Relaxed structures: P42/mnm TiO2(110) on P63/mmc InGaO3(0001)

2 cells of TiO2(110) on 4 of InGaO3(0001), with [001] along [01-10]; the film is strained by +2.4% and −2.7% in the plane and +0.8% along its normal. The learned potential PET-MAD placed the film on the substrate, for up to three pairs of terminations. DFT then relaxed up to 6 Å on each side of the interface, with the rest of the substrate held and the rest of the film rigid, and the same atoms of each slab alone.

The interface (12 Ga, 12 In, 84 O and 24 Ti atoms), relaxed in r2SCAN+rVV10:
132
Lattice="-4.9823 -2.8765 0 3.3215 -5.753 0 0 0 53.76" pbc="T T F"
O -0.396 -5.986 7.272
O -2.057 -3.109 7.272
Ga -1.288 -4.582 7.973
Ga -2.949 -1.706 7.973
O -1.617 -4.769 9.754
O 1.619 -4.818 9.836
O -3.278 -1.892 9.754
O -0.042 -1.941 9.836
In 3.279 -5.777 10.792
In 1.618 -2.9 10.792
In 0.03 -5.734 10.948
In -1.631 -2.858 10.948
O -1.651 -6.705 11.879
O -3.312 -3.828 11.879
O 1.65 -6.716 11.956
O -0.011 -3.84 11.956
Ga -1.661 -6.712 13.873
O 0 -5.753 13.873
Ga -3.322 -3.835 13.873
Ga 0 -3.835 13.873
O -1.661 -2.877 13.873
O 1.661 -2.876 13.873
Ga -1.661 -0.959 13.873
O 0 0 13.873
O -1.661 -6.712 15.828
O -3.322 -3.835 15.828
O 0 -3.835 15.828
O -1.661 -0.959 15.828
In 0 -5.753 16.88
In -1.661 -2.877 16.88
In 1.661 -2.876 16.88
In 0 0 16.88
O -1.661 -4.794 17.931
O 1.661 -4.794 17.931
O -3.322 -1.918 17.931
O 0 -1.918 17.931
O 0 -5.753 19.886
Ga -1.661 -4.794 19.886
Ga 1.661 -4.794 19.886
O -1.661 -2.877 19.886
O 1.661 -2.876 19.886
Ga -3.322 -1.918 19.886
Ga 0 -1.918 19.886
O 0 0 19.886
O -1.757 -4.876 21.839
O 1.646 -4.779 21.813
O 0.001 -1.885 21.841
O -3.201 -1.872 21.855
In -1.633 -8.609 22.695
In -1.666 -2.954 22.787
In 0.042 -5.702 22.994
In 1.629 -2.905 23.058
O -0.158 -3.8 23.824
O -1.506 -6.833 23.867
O -3.356 -3.73 24.043
O 1.82 -6.124 24.267
Ga 2.514 -4.702 25.316
O 1.643 -3.136 25.449
Ga -3.599 -4.25 25.814
O -4.579 -2.646 26.497
O -3.018 -4.61 27.541
O -0.439 -3.331 27.542
Ti -1.215 -7.919 28.402
O -0.671 -5.945 28.469
O 1.864 -4.496 28.479
Ti -1.572 -4.195 28.674
Ti 0.832 -2.783 28.742
O -2.678 -2.309 28.696
O -0.272 -0.956 28.826
Ti 1.175 -6.27 28.983
O -2.873 -4.897 30.044
O -0.378 -3.489 30.048
O -1.296 -7.672 30.763
O 1.147 -6.176 30.759
Ti 2.485 -5.441 32.019
Ti -2.947 -4.778 31.957
O -2.339 -2.957 32.001
O 0.132 -1.527 31.997
Ti -0.086 -6.916 32.098
O -1.048 -5.218 32.074
O 1.444 -3.779 32.063
Ti -0.456 -3.341 32.062
O -1.288 -7.689 33.319
O 1.203 -6.251 33.319
O -2.949 -4.813 34.029
O -0.458 -3.375 34.029
Ti -1.287 -7.691 35.31
Ti 1.204 -6.252 35.31
O -0.69 -5.845 35.309
O 1.802 -4.407 35.309
Ti -1.703 -4.095 35.31
Ti 0.788 -2.657 35.31
O -2.714 -2.344 35.309
O -0.223 -0.906 35.309
O -2.949 -4.813 36.59
O -0.458 -3.375 36.59
O -1.288 -7.69 37.3
O 1.203 -6.251 37.3
Ti -0.042 -6.972 38.581
Ti 2.449 -5.533 38.581
O -1.054 -5.221 38.581
Ti -2.948 -4.814 38.581
O 1.437 -3.782 38.581
Ti -0.457 -3.376 38.581
O -2.35 -2.969 38.58
O 0.141 -1.531 38.58
O -1.288 -7.689 39.861
O 1.203 -6.251 39.861
O -2.949 -4.813 40.571
O -0.458 -3.375 40.571
O -0.698 -5.832 41.849
O 1.793 -4.394 41.849
Ti -1.623 -4.233 41.767
Ti 0.868 -2.795 41.767
O -2.701 -2.369 41.865
O -0.21 -0.931 41.865
Ti -1.246 -7.787 41.965
Ti 1.245 -6.349 41.965
O -2.947 -4.824 43.119
O -0.456 -3.386 43.119
O -1.289 -7.68 43.833
O 1.202 -6.242 43.833
Ti -2.961 -4.812 44.935
Ti -0.47 -3.373 44.935
Ti -0.068 -6.968 45.298
Ti 2.424 -5.53 45.298
O -1.09 -5.171 45.264
O 1.401 -3.732 45.264
O -2.332 -3.014 45.253
O 0.159 -1.576 45.253
O -1.298 -7.693 46.395
O 1.193 -6.254 46.395

The strained slab of P42/mnm TiO2(110) alone (48 O and 24 Ti atoms), relaxed in r2SCAN+rVV10:
72
Lattice="-4.9823 -2.8765 0 3.3215 -5.753 0 0 0 32" pbc="T T F"
O -2.914 -4.636 6.555
O -0.422 -3.198 6.555
O -0.629 -5.718 7.673
O 1.862 -4.279 7.673
Ti -1.665 -3.921 7.652
Ti 0.826 -2.483 7.653
O -2.707 -2.118 7.678
O -0.216 -0.679 7.678
Ti -1.25 -7.515 7.994
Ti 1.24 -6.075 7.994
O -2.915 -4.632 9.118
O -0.424 -3.194 9.117
O -1.258 -7.501 9.815
O 1.233 -6.063 9.815
Ti -2.967 -4.542 10.986
Ti -0.476 -3.103 10.986
O -1.012 -5.052 11.101
O 1.48 -3.613 11.101
O -2.332 -2.764 11.087
O 0.159 -1.326 11.087
Ti -0.086 -6.654 11.17
Ti 2.405 -5.216 11.171
O -1.255 -7.506 12.373
O 1.236 -6.068 12.373
O -2.916 -4.63 13.083
O -0.424 -3.192 13.083
Ti -1.254 -7.507 14.364
Ti 1.237 -6.069 14.364
O -0.656 -5.662 14.363
O 1.835 -4.224 14.363
Ti -1.669 -3.912 14.364
Ti 0.822 -2.473 14.364
O -2.681 -2.161 14.364
O -0.19 -0.723 14.364
O -2.916 -4.63 15.645
O -0.424 -3.192 15.645
O -1.255 -7.506 16.355
O 1.236 -6.068 16.355
Ti -0.009 -6.788 17.635
Ti 2.482 -5.35 17.635
O -1.02 -5.037 17.635
Ti -2.915 -4.631 17.635
O 1.471 -3.599 17.635
Ti -0.424 -3.192 17.635
O -2.317 -2.785 17.634
O 0.174 -1.347 17.634
O -1.255 -7.506 18.916
O 1.236 -6.068 18.916
O -2.916 -4.63 19.626
O -0.424 -3.192 19.626
Ti -1.59 -4.05 20.821
Ti 0.901 -2.612 20.821
O -0.664 -5.649 20.904
O 1.827 -4.21 20.904
O -2.667 -2.186 20.92
O -0.176 -0.748 20.92
Ti -1.213 -7.604 21.019
Ti 1.279 -6.165 21.019
O -2.913 -4.641 22.173
O -0.422 -3.202 22.173
O -1.256 -7.497 22.887
O 1.235 -6.059 22.887
Ti -2.928 -4.628 23.989
Ti -0.437 -3.19 23.989
O -1.056 -4.987 24.319
O 1.435 -3.549 24.319
O -2.299 -2.831 24.307
O 0.192 -1.393 24.307
Ti -0.034 -6.785 24.352
Ti 2.457 -5.347 24.352
O -1.265 -7.509 25.449
O 1.226 -6.071 25.449
